Tetragonal Mg5CoNi2O8 from first principles

This crystal was built from Mg5CuNi2O8 (P4/mmm; itself a constructed crystal) by replacing Cu by Co.

How was it computed?
We optimised the atoms and lattice with plane-wave r2SCAN in our DFT code, keeping the symmetry. We then ran the hybrid HSE06 (VASP) on the result. For comparison we relaxed it with PBEsol (our DFT code).

Computing times, on virtual CPUs of a shared AMD EPYC server
Method | k-points | One run
r2SCAN (our DFT code) | 8×8×4 | 2.4 min on 1 CPU
PBEsol (our DFT code) | 8×8×4 | 81 s on 1 CPU
OFR2 (VASP) | 8×8×4 | not given
r2SCAN+rVV10 (our DFT code) | 8×8×4 | 76 s on 4 CPUs
HSE06 (VASP) | 8×8×4 | not given
PBEsol+DMFT (w2dynamics) | 8×8×4 | not given
One run is the wall time to compute the 16-atom cell from scratch, at fixed geometry with those k-points, plus any analysis of its bands, orbitals and charges, which differs between methods. HSE06 (VASP) takes its exact exchange from every second k-point along each axis. DMFT's k-points and times are for primitive cells, which can have fewer atoms, and one run covers its bands and all the iterations of its loop.

Bulk Mg5CoNi2O8 was computed with parallel spins. At its relaxed geometry under PBEsol, the lower of two antiparallel starts ends about 45 meV per magnetic atom lower, so the moment, gap and stability given are not the ground state's. That test may not hold for r2SCAN, which finds much larger moments.

Where are the atoms?
data_Mg5CoNi2O8
_symmetry_space_group_name_H-M 'P4/mmm'
_symmetry_Int_Tables_number 123
_cell_length_a 4.192
_cell_length_b 4.192
_cell_length_c 8.457
_cell_angle_alpha 90
_cell_angle_beta 90
_cell_angle_gamma 90
loop_
_atom_site_label
_atom_site_fract_x
_atom_site_fract_y
_atom_site_fract_z
O1 0 0.5 0.5
O2 0 0.5 0
O3 0 0 0.2557
O4 0.5 0.5 0.2486
Mg1 0.5 0.5 0
Mg2 0 0.5 0.2539
Ni1 0 0 0.5
Ni2 0.5 0.5 0.5
Co1 0 0 0

What is known of its stability?
At 0 K, the machine-learned potential MACE-MPA-0 finds no imaginary vibration in a supercell of 64 atoms.

What does the calculation predict?
Property | r2SCAN | HSE06 | PBEsol
Band gap (eV) | 0.15 | 2.62 | 0.00
Formation energy (eV/atom) | −2.262 | n/a | −1.934
Spin moment per atom (μB) | 0.44 | 0.44 | 0.33
Volume per atom (Å³) | 9.29 | n/a | 9.11

The r2SCAN gap is so narrow that the bands may be crossed or inverted. The hybrid HSE06 in our DFT code has no result, as its electronic state failed the program's own checks. Dynamical mean-field theory (PBEsol+DMFT in w2dynamics; U = 8.1 eV and J = 0.88 eV on Co d; U = 8.9 eV and J = 0.93 eV on Ni d; a static U of 8 eV on O p) describes the paramagnet at 600 K. Such results depend on U and J, and a gap is typically 0.6 eV off. The paramagnet is an insulator, whose states are 71% Ni and Co d just below the gap and 90% just above. It has a gap of about 4.5 eV and unscreened d moments of up to 2.9 μB.